Relaxed crystal structures

Ba5In2I2 (Cmce), relaxed in r2SCAN+rVV10:
{"group": "Cmce", "cell": {"a": 17.749, "b": 9.419, "c": 9.412}, "sites": [["Ba", "4a", 0, 0, 0], ["Ba", "16g", 0.1275, 0.167, 0.3373], ["In", "8f", 0, 0.1224, 0.6221], ["I", "8d", 0.2048, 0, 0]]}

Ba2InI (Cmcm), relaxed in r2SCAN+rVV10:
{"group": "Cmcm", "cell": {"a": 5.224, "b": 26.59, "c": 4.864}, "sites": [["Ba", "4c", 0, 0.0588, 0.25], ["Ba", "4c", 0, 0.3303, 0.25], ["In", "4c", 0, 0.4631, 0.25], ["I", "4c", 0, 0.1949, 0.25]]}

Ba2InI (Cmcm), relaxed in r2SCAN+rVV10:
{"group": "Cmcm", "cell": {"a": 9.393, "b": 12.135, "c": 5.455}, "sites": [["Ba", "8g", 0.2451, 0.866, 0.25], ["In", "4c", 0, 0.0866, 0.25], ["I", "4c", 0, 0.6244, 0.25]]}

Cs3In2I7 (I4/mmm), relaxed in r2SCAN+rVV10:
{"group": "I4/mmm", "cell": {"a": 5.98, "c": 31.366}, "sites": [["Cs", "2a", 0, 0, 0], ["Cs", "4e", 0, 0, 0.1805], ["In", "4e", 0, 0, 0.3991], ["I", "2b", 0, 0, 0.5], ["I", "4e", 0, 0, 0.3014], ["I", "8g", 0, 0.5, 0.0961]]}

Cs3In2I7 (C2/m), relaxed in r2SCAN+rVV10:
{"group": "C2/m", "cell": {"a": 16.603, "b": 8.366, "c": 8.856, "beta": 100.31}, "sites": [["Cs", "2a", 0, 0, 0], ["Cs", "4i", 0.3331, 0, 0.2494], ["In", "4i", 0.0838, 0, 0.5062], ["I", "2b", 0, 0.5, 0], ["I", "4i", 0.1806, 0, 0.8056], ["I", "8j", 0.1341, 0.2573, 0.3529]]}

Cs3In2I7 (I4/mmm), relaxed in r2SCANh:
{"group": "I4/mmm", "cell": {"a": 6.031, "c": 31.702}, "sites": [["Cs", "2a", 0, 0, 0], ["Cs", "4e", 0, 0, 0.1809], ["In", "4e", 0, 0, 0.3996], ["I", "2b", 0, 0, 0.5], ["I", "4e", 0, 0, 0.3027], ["I", "8g", 0, 0.5, 0.0964]]}

Cs3In2I7 (C2/m), relaxed in r2SCANh:
{"group": "C2/m", "cell": {"a": 17.968, "b": 8.391, "c": 9.365, "beta": 79.2}, "sites": [["Cs", "2a", 0, 0, 0], ["Cs", "4i", 0.3379, 0, 0.3305], ["In", "4i", 0.0771, 0, 0.4503], ["I", "2b", 0, 0.5, 0], ["I", "4i", 0.1615, 0, 0.6755], ["I", "8j", 0.1357, 0.2565, 0.2837]]}

CsInI2 (P21/c), relaxed in r2SCAN+rVV10:
{"group": "P2_1/c", "cell": {"a": 9.378, "b": 9.284, "c": 8.85, "beta": 107.8}, "sites": [["Cs", "4e", 0.1891, 0.073, 0.2705], ["In", "4e", 0.3331, 0.5869, 0.3839], ["I", "4e", 0.1088, 0.7105, 0.0496], ["I", "4e", 0.4621, 0.1713, 0.6659]]}

CsInI2 (P21/m), relaxed in r2SCAN+rVV10:
{"group": "P2_1/m", "cell": {"a": 9.848, "b": 5.3, "c": 7.433, "beta": 111.43}, "sites": [["Cs", "2e", 0.7023, 0.25, 0.3245], ["In", "2e", 0.1924, 0.25, 0.2358], ["I", "2e", 0.0604, 0.25, 0.7902], ["I", "2e", 0.5956, 0.25, 0.7815]]}

InSn2I5 (I4/mcm), relaxed in r2SCAN+rVV10:
{"group": "I4/mcm", "cell": {"a": 8.785, "c": 15.252}, "sites": [["In", "4a", 0, 0, 0.25], ["Sn", "8h", 0.1725, 0.6725, 0], ["I", "4c", 0, 0, 0], ["I", "16l", 0.1589, 0.6589, 0.3584]]}

MgInI3 (Cmcm), relaxed in r2SCAN+rVV10:
{"group": "Cmcm", "cell": {"a": 4.252, "b": 14.653, "c": 11.23}, "sites": [["Mg", "4a", 0, 0, 0], ["In", "4c", 0, 0.2668, 0.25], ["I", "4c", 0, 0.9418, 0.25], ["I", "8f", 0, 0.3675, 0.5451]]}
